Relaxed structures: amorphous Nb54Ta37Si9 oxide

A learned potential made each cell by melting and quenching, and DFT then relaxed it at 0 K.

A cell of the glass, with its volume free (Nb15O71Si3Ta11), relaxed in r2SCAN+rVV10:
100
Lattice="11.3334 0 0 0 11.3334 0 0 0 11.3334" pbc="T T T"
O 8.832 9.54 0.028
O 8.88 2.678 0.193
O 10.926 0.366 0.255
O 3.647 5.407 0.331
O 0.912 5.918 0.325
O 4.162 7.879 0.449
Si 10.657 5.846 0.544
Nb 2.488 7.001 0.641
O 9.98 7.312 0.583
Nb 7.079 2.803 0.777
O 5.169 3.559 0.866
O 5.423 10.961 0.89
O 1.96 1.424 0.967
Nb 5.486 9.096 1.153
O 7.083 8.332 1.667
Nb 9.092 8.595 1.672
O 7.544 4.537 1.869
O 10.274 5.08 1.927
Nb 10.458 0.053 1.97
O 2.022 3.855 1.98
Nb 3.829 4.229 2.038
O 10.693 9.464 2.206
O 7.084 1.693 2.296
O 2.33 7.237 2.446
O 8.586 10.739 2.454
O 10.025 1.749 2.748
O 4.18 9.017 2.669
Nb 1.906 2.008 2.768
Nb 8.722 5.301 3.042
O 8.944 7.176 3.041
O 0.767 0.282 3.07
O 3.808 2.573 3.114
O 4.368 5.415 3.335
O 6.228 10.008 3.631
Nb 7.249 0.294 3.664
O 0.657 2.865 3.947
Nb 3.238 8.218 4.028
O 1.865 9.426 4.188
O 9.394 4.102 4.362
O 7.213 5.534 4.418
O 2.587 1.038 4.497
O 5.733 1.111 4.541
Ta 10.242 2.444 4.575
O 5.133 7.491 4.724
O 8.674 1.156 4.79
Ta 5.526 5.538 5.017
Ta 1.142 10.957 5.078
Ta 4.194 2.008 5.225
O 5.091 3.693 5.223
O 2.449 6.933 5.345
O 10.826 9.93 5.275
O 7.79 10.311 5.328
Nb 6.087 9.153 5.454
O 4.137 9.555 5.497
O 11.086 0.95 5.649
O 11.257 5.639 6.087
Ta 9.412 10.914 6.139
O 7.153 7.858 6.446
O 2.853 3.112 6.481
O 10.278 3.078 6.623
O 2.106 10.853 6.664
O 4.334 1.013 6.766
O 5.702 5.753 6.882
Ta 1.346 6.722 6.877
O 5.84 9.977 7.147
Nb 3.993 10.504 7.402
O 9.105 0.954 7.466
O 1.038 8.458 7.453
O 9.258 9.686 7.505
O 8.532 5.486 7.647
Ta 10.426 4.968 7.675
Si 10.174 2.044 7.941
O 2.564 5.729 7.897
Ta 7.103 6.657 7.912
Nb 2.557 3.74 8.157
O 0.699 3.922 8.246
O 11.253 6.368 8.482
O 3.231 9.192 8.458
O 11.319 1.307 8.8
O 9.572 3.234 8.963
O 4.618 0.001 9.119
O 4.35 4.039 9.067
O 8.096 7.83 9.102
Nb 1.351 9.282 9.249
O 5.834 6.426 9.407
Ta 8.902 9.471 9.434
O 7.688 10.937 9.385
O 2.429 2.366 9.538
O 10.827 9.473 9.527
O 1.763 10.977 9.884
Ta 6.005 11.099 10.299
Nb 5.242 4.936 10.366
Ta 1.11 1.386 10.469
O 6.881 4.193 10.501
Si 9.922 3.441 10.576
O 6.008 9.214 10.592
O 9.893 5.052 10.668
O 1.723 8.241 10.718
O 6.468 1.56 10.883
O 0.062 2.936 10.933

A cell of the glass, with its volume free (Nb16O69Si2Ta10), relaxed in r2SCAN+rVV10:
97
Lattice="11.3486 0 0 0 11.3486 0 0 0 11.3486" pbc="T T T"
O 7.351 4.757 0.18
O 8.728 10.047 0.434
O 8.298 2.086 0.787
O 7.189 7.547 0.764
O 0.011 8.89 0.789
Ta 7.034 9.35 0.829
O 5.232 10.164 0.893
O 9.527 6.488 1.176
Ta 1.38 7.749 1.541
O 10.971 2.04 1.573
Nb 7.553 3.668 1.613
O 2.794 8.87 1.666
Nb 3.642 10.708 1.678
O 9.494 4.036 1.963
O 4.068 1.174 2.071
O 5.847 3.086 2.176
O 2.158 6.141 2.507
O 1.826 11.139 2.636
O 7.094 9.814 2.715
O 7.535 5.329 2.77
Nb 9.27 5.89 2.931
Si 5.105 1.949 3.049
Ta 10.574 2.907 3.231
O 0.313 7.595 3.177
O 11.148 4.88 3.437
O 4.496 10.16 3.366
O 6.2 0.928 3.652
O 8.658 2.502 3.701
O 10.425 0.778 3.812
O 9.152 7.663 3.758
O 1.1 2.36 3.858
Nb 0.885 0.249 4.098
Nb 1.307 6.053 4.157
Nb 6.152 10.422 4.2
O 4.393 2.58 4.366
O 0.298 9.863 4.687
O 9.038 5.105 4.847
Nb 10.546 8.31 4.84
O 2.641 7.256 5.029
O 4.211 5.154 5.125
O 6.506 8.771 5.134
Ta 8.962 1.472 5.306
O 1.638 4.575 5.345
O 7.903 11.215 5.307
O 10.603 2.769 5.353
O 6.621 4.011 5.541
O 0.044 6.871 5.562
O 1.841 0.821 5.705
O 4.583 11.132 5.809
Ta 1.206 2.829 5.905
Nb 4.921 3.547 5.927
Nb 3.768 6.527 6.322
O 9.492 8.873 6.294
Nb 8.235 4.906 6.437
O 10.098 0.384 6.559
O 7.486 6.68 6.617
Si 6.638 8.069 6.577
O 8.238 2.513 6.707
O 3.067 2.708 6.658
Nb 3.68 0.79 6.973
O 5.081 7.713 6.959
Nb 8.947 10.436 7.224
O 5.325 2.003 7.277
O 9.78 4.856 7.478
O 4.788 4.957 7.535
O 0.494 3.133 7.623
O 7.136 9.26 7.579
O 2.522 6.464 7.672
O 7.504 0.347 7.845
O 7.21 4.196 8.124
O 2.207 0.246 8.188
O 4.405 10.732 8.469
Ta 7.209 2.236 8.616
Ta 10.942 4.295 8.935
O 9.546 10.148 8.904
Nb 6.216 10.606 8.947
Ta 5.737 4.96 9.221
O 0.914 5.505 9.237
O 8.79 2.29 9.546
O 3.1 8.434 9.451
Nb 2.43 10.265 9.516
O 6.903 6.408 9.612
Nb 2.526 6.627 9.609
O 0.697 9.646 9.672
O 5.846 3.215 9.822
O 6.387 0.832 9.874
O 9.559 5.183 10.024
O 4.038 5.668 10.021
O 9.449 7.932 10.226
O 6.564 9.389 10.24
O 11.193 3.044 10.352
Ta 10.305 9.592 10.702
Ta 8.452 6.434 10.848
O 10.575 0.216 10.867
O 2.835 10.969 11.153
Nb 10.01 1.889 11.273
O 1.638 6.823 11.273

A cell of the glass, with its volume free (Nb15O71Si3Ta11), relaxed in r2SCAN+rVV10:
100
Lattice="11.3151 0 0 0 11.3151 0 0 0 11.3151" pbc="T T T"
O 10.169 7.907 0.015
O 8.625 11.194 0.093
O 5.711 5.59 0.42
O 1.177 3.692 0.516
O 1.006 9.605 0.539
O 0.614 1.116 0.642
O 5.516 11.285 0.614
Ta 4.482 4.29 0.723
O 9.163 5.12 0.772
O 9.678 2.415 1.017
O 7.583 8.842 1.147
O 7.12 1.944 1.189
Nb 6.325 7.392 1.176
Si 8.482 10.173 1.33
Ta 11.133 8.398 1.499
Nb 0.09 2.808 1.665
O 1.281 7.21 1.679
Si 6.328 0.681 1.791
O 3.13 5.101 1.859
O 9.909 9.863 2.004
O 5.306 3.663 2.373
O 5.037 7.832 2.365
O 7.529 11.026 2.436
O 7.344 6.341 2.454
O 9.925 7.121 2.519
Ta 8.95 5.336 2.585
O 10.664 4.192 2.947
Ta 2.428 6.403 3.011
O 5.514 1.096 3.119
O 0.865 1.947 3.137
O 7.981 3.841 3.549
O 2.674 8.394 3.549
O 3.409 2.535 3.616
Si 5.029 2.62 3.554
O 0.151 8.702 3.85
O 5.671 9.754 3.956
O 1.134 5.718 4.117
O 3.9 6.367 4.223
Nb 4.586 8.185 4.431
O 8.464 9.266 4.42
O 9.532 5.931 4.544
Nb 9.813 7.908 4.451
O 2.083 11.203 4.539
Ta 7.193 10.638 4.57
Ta 2.082 1.784 4.682
O 7.867 1.127 4.815
O 5.738 2.875 4.974
Ta 11.111 4.579 5.021
Ta 1.719 9.359 5.035
Nb 7.852 3.027 5.199
O 1.062 3.224 5.433
O 9.734 3.308 5.391
O 5.811 7.23 5.597
O 3.593 9.191 5.67
O 0.248 10.305 6.066
O 3.307 1.848 6.176
O 10.154 7.854 6.196
O 7.212 4.541 6.309
O 1.441 7.929 6.284
O 6.734 10.399 6.338
O 4.312 4.556 6.475
O 11.199 5.46 6.674
Nb 5.639 5.762 6.835
O 6.201 1.438 7.186
O 11.047 1.387 7.246
Nb 4.742 2.604 7.188
O 8.548 2.761 7.51
Ta 0.258 7.195 7.611
Nb 10.819 10.701 7.726
O 8.955 10.898 7.935
O 7.287 6.084 8.186
O 4.971 6.901 8.223
Nb 6.899 11.055 8.16
Nb 10.444 2.763 8.286
O 0.08 9.006 8.335
O 5.75 3.983 8.367
Ta 7.66 4.157 8.471
O 1.497 6.277 8.747
O 7.124 9.138 8.707
O 4.086 1.937 8.772
O 9.998 7.002 8.766
O 0.82 3.504 8.909
O 5.17 10.81 8.872
O 9.497 4.58 9.107
Nb 6.412 7.576 9.324
O 0.577 11.306 9.254
O 9.901 1.846 9.732
O 6.922 0.973 9.753
Nb 1.486 4.843 10.048
O 7.613 3.376 10.236
Ta 4.878 0.872 10.277
Nb 9.606 6.259 10.404
O 3.279 4.773 10.526
O 7.733 6.834 10.608
O 3.16 0.151 10.734
O 5.44 8.045 10.828
O 0.09 5.737 10.874
Nb 1.339 11.171 10.923
Nb 8.359 1.835 11.079
O 4.744 2.556 11.228

A cell of the glass, with its volume free (Nb16O71Si3Ta10), relaxed in r2SCAN+rVV10:
100
Lattice="11.5933 0 0 0 11.5933 0 0 0 11.5933" pbc="T T T"
O 1.156 7.774 0.132
O 2.453 0.851 0.35
Nb 3.377 2.405 0.452
O 11.412 10.652 0.744
Ta 3.846 10.906 0.657
O 8.832 3.426 0.901
O 0.281 4.774 0.95
Si 6.612 5.869 1.138
Nb 1.26 9.551 1.093
O 10.457 6.959 1.211
O 5.045 9.632 1.444
O 5.063 6.271 1.464
O 7.638 7.058 1.533
O 2.895 3.824 1.632
O 4.496 0.976 1.752
O 2.532 10.504 2.118
O 6.687 4.613 2.228
Nb 9.239 7.001 2.522
Nb 1.179 4.659 2.573
O 0.929 8.433 2.574
O 7.151 1.835 2.798
Nb 4.465 4.97 2.754
Ta 8.319 3.466 2.936
O 2.697 5.896 2.86
O 10.016 2.659 3.13
O 9.093 5.291 3.156
O 4.726 3.164 3.269
Nb 4.981 9.291 3.324
Nb 5.461 1.373 3.39
O 1 3.074 3.497
O 0.332 5.98 3.581
O 6.33 8.311 3.738
O 5.376 11.08 3.843
O 9.66 8.268 3.86
O 3.335 8.419 3.893
Nb 1.698 7.471 4.077
O 4.831 5.745 4.348
Ta 11.192 2.191 4.628
O 7.984 3.339 4.796
O 0.727 0.716 5.152
O 0.549 8.399 5.246
O 5.142 1.605 5.296
O 9.654 1.375 5.357
O 2.393 6.276 5.461
Ta 10.253 8.454 5.689
O 11.398 3.394 5.996
Ta 4.079 5.85 6.193
O 9.433 9.992 6.234
O 3.933 3.994 6.315
O 9.27 7.027 6.34
Ta 8.229 2.216 6.402
O 3.98 8.07 6.591
O 5.94 6.225 6.705
O 6.824 9.041 6.831
O 7.678 0.448 6.87
Nb 1.282 0.561 6.965
O 2.894 1.367 7.021
Nb 4.789 2.343 6.998
O 6.561 2.963 7.048
O 1.127 10.358 7.544
O 9.373 2.889 7.659
O 11.059 8.264 7.673
Nb 8.091 10.398 7.746
O 10.81 5.353 7.829
Nb 6.781 7.477 7.821
O 0.167 1.52 8.026
Ta 11.282 3.552 8.015
O 3.453 6.075 8.108
O 1.553 3.846 8.177
O 5.119 0.961 8.281
Nb 3.708 8.286 8.333
Nb 9.632 6.785 8.356
O 7.977 5.964 8.518
O 8.494 8.419 8.527
Si 0.574 9.14 8.499
O 4.091 10.118 8.59
O 4.661 3.58 8.746
O 1.866 8.204 8.803
O 9.411 10.942 8.922
O 6.672 10.601 9.034
O 5.417 7.713 9.091
Si 5.187 11.21 9.153
Ta 2.892 4.67 9.351
O 7.519 3.029 9.928
O 10.628 3.502 9.912
O 11.548 9.683 9.871
O 10.408 6.74 10.107
O 1.502 5.574 10.241
Ta 5.815 4.004 10.261
O 2.684 3.026 10.473
O 4.307 5.195 10.582
O 4.829 11.503 10.708
Nb 9.141 2.75 10.824
Ta 10.114 10.678 10.777
O 9.514 0.968 11.091
O 6.849 5.346 11.229
Nb 0.156 6.34 11.349
O 2.68 9.764 11.311
O 8.959 9.569 11.425
O 5.247 2.809 11.542

A cell of the glass, with its volume free (Nb15O69Si2Ta11), relaxed in r2SCAN+rVV10:
97
Lattice="11.3002 0 0 0 11.3002 0 0 0 11.3002" pbc="T T T"
O 10.2 1.048 0.085
O 2.366 4.164 0.168
O 6.618 7.945 0.527
O 1.625 1.229 0.794
Nb 6.264 4.29 0.754
O 1.735 8.126 0.787
O 0.263 5.194 1.188
O 9.407 6.868 1.234
O 6.324 2.294 1.394
O 4.331 8.394 1.398
O 5.578 5.785 1.589
O 7.873 4.318 1.792
O 8.289 10.83 1.836
Nb 9.74 0.788 1.866
O 4.247 3.574 1.94
O 2.773 6.121 2.028
Nb 2.57 4.284 2.123
Si 10.652 6.213 2.097
O 9.806 2.663 2.337
O 11.239 11.141 2.307
Nb 1.894 0.258 2.407
Nb 5.747 7.479 2.529
Ta 2.245 7.84 2.641
O 3.65 1.051 2.662
O 0.346 7.297 2.743
O 2.398 9.8 2.664
Nb 5.27 1.996 2.874
Si 8.96 3.916 2.915
O 9.901 5.239 3.175
O 6.984 8.788 3.227
O 1.521 3.256 3.349
O 4.249 7.483 3.69
Nb 7.75 10.81 3.713
O 6.173 0.561 3.795
O 6.787 6.4 3.788
O 9.095 0.685 3.905
O 5.542 3.359 4.13
O 1.41 0.688 4.188
O 3.117 4.848 4.18
O 8.184 3.631 4.301
O 1.998 7.526 4.61
Nb 7.795 7.74 4.915
O 9.643 7.409 4.973
O 8.15 9.69 5.166
Ta 1.839 3.815 5.286
Ta 6.669 4.383 5.317
O 0.113 4.791 5.279
Nb 3.345 6.515 5.42
O 8.067 5.759 5.736
O 5.257 5.628 5.835
Nb 0.751 0.673 5.906
Nb 10.023 5.746 6.016
O 3.055 2.53 6.118
O 0.501 2.448 6.208
O 10.515 10.998 6.2
O 2.349 5.268 6.461
O 6.77 7.881 6.458
O 8.277 1.129 6.713
O 6.59 3.131 6.667
O 4.008 7.649 6.77
O 2.238 0.098 6.871
O 10.707 6.84 7.362
O 9.443 4.531 7.463
Ta 5.589 6.845 7.63
Nb 3.281 1.496 7.784
Ta 9.335 11.155 7.779
O 5.117 1.056 7.944
O 9.138 9.295 7.868
Ta 6.963 1.67 7.979
O 6.903 5.474 8.005
O 4.35 5.607 8.441
O 0.518 9.08 8.615
O 3.208 3.141 8.675
O 10.718 0.57 8.804
Ta 10.256 8.027 8.795
O 7.786 0.237 8.941
Ta 8.343 4.735 8.99
O 7.584 2.969 9.209
O 2.222 0.886 9.275
O 1.673 5.366 9.347
O 8.745 6.726 9.254
O 5.812 7.84 9.254
Ta 3.489 4.641 9.773
O 3.28 9.006 9.974
O 0.519 2.908 10.16
O 9.932 4.701 10.174
O 0.074 7.227 10.252
Ta 0.624 1.013 10.379
Ta 1.397 8.752 10.367
O 9.181 8.765 10.478
O 5.055 3.879 10.635
Nb 0.445 4.741 10.59
O 7.342 5.366 10.789
O 3.901 6.412 10.806
Nb 4.649 8.012 10.819
O 0.775 10.382 10.911
Nb 8.271 7.318 11.105

A cell of the glass, with its volume free (Nb16O71Si3Ta10), relaxed in r2SCAN+rVV10:
100
Lattice="11.4058 0 0 0 11.4058 0 0 0 11.4058" pbc="T T T"
Nb 1.553 7.421 0.028
Ta 4.745 8.038 0.246
O 7.197 2.215 0.268
O 0.553 2.2 0.506
O 0.379 6.137 0.544
Nb 0.619 4.065 0.612
O 5.194 4.176 0.657
O 2.439 4.291 0.903
O 3.146 6.88 0.909
O 0.994 8.972 0.922
Nb 4.307 0.221 0.966
O 4.231 9.64 1.048
O 6.322 11.019 1.232
O 2.489 0.264 1.3
O 10.926 10.893 1.392
Nb 7.716 6.862 1.496
O 7.726 4.77 1.573
O 5.845 7.045 1.565
Ta 6.299 3.042 1.736
O 10.563 4.103 1.83
O 5.024 1.688 2.055
O 8.015 8.712 2.075
Nb 1.195 10.869 2.636
Nb 6.961 10.147 2.659
O 8.023 2.629 2.888
Nb 9.056 4.314 2.923
O 8.906 6.402 3.025
O 5.781 4.039 3.331
O 0.799 0.852 3.529
O 2.866 10.299 3.549
O 5.452 9.596 3.598
O 7.698 0.077 3.677
O 0.228 9.467 3.795
O 10.112 2.745 4.215
O 10.644 5.186 4.216
Si 4.023 9.643 4.413
Ta 8.705 1.427 4.685
O 8.148 4.715 4.674
O 3.713 8.104 4.801
O 8.834 8.424 4.787
O 1.26 3.346 4.897
Si 11.115 3.806 4.975
O 9.784 11.222 4.969
Ta 6.266 4.051 5.125
Ta 9.31 6.562 5.114
O 6.865 2.172 5.206
Ta 10.45 9.47 5.185
O 2.918 5.511 5.368
O 5.83 5.994 5.374
O 4.537 3.541 5.746
O 4.364 10.42 5.793
Nb 4.205 6.668 5.927
O 10.828 7.428 5.886
Nb 2.672 3.616 6.159
O 8.851 1.682 6.511
O 10.652 4.096 6.471
O 8.491 6.202 6.73
O 6.586 11.4 6.849
O 11.279 9.682 6.891
O 7.021 3.917 7.091
O 2.848 2.051 7.216
Nb 6.997 1.729 7.371
O 4.627 8.292 7.439
Ta 5.227 10.14 7.469
O 1.776 4.43 7.558
O 4.123 5.871 7.706
O 1.947 7.901 7.785
Nb 11.297 8.111 8.048
O 5.332 2.109 8.093
Ta 11.352 4.354 8.234
O 11.388 6.28 8.203
O 11.214 2.371 8.337
Ta 7.821 5.157 8.329
O 9.476 8.294 8.545
O 6.84 9.502 8.503
O 4.09 11.118 8.505
O 9.54 4.718 8.791
Nb 3.325 7.231 8.779
Nb 3.602 1.646 8.972
O 7.142 6.793 8.96
O 7.763 1.492 9.084
Nb 7.841 8.44 9.649
O 1.91 1.442 9.7
O 3.716 3.504 9.76
O 7.376 3.969 9.798
O 2.282 6.065 9.954
O 0.362 8.472 9.966
O 11.104 11.279 10.002
Nb 11.377 1.751 10.08
O 0.42 4.021 10.146
Si 8.011 2.547 10.314
O 4.794 6.377 10.346
O 3.336 8.499 10.253
O 9.601 2.406 10.606
O 4.445 0.934 10.73
O 6.307 8.689 10.873
O 9.111 9.479 10.893
Ta 3.803 4.863 11.012
Nb 10.863 9.902 11.245
O 8.406 7.002 11.258
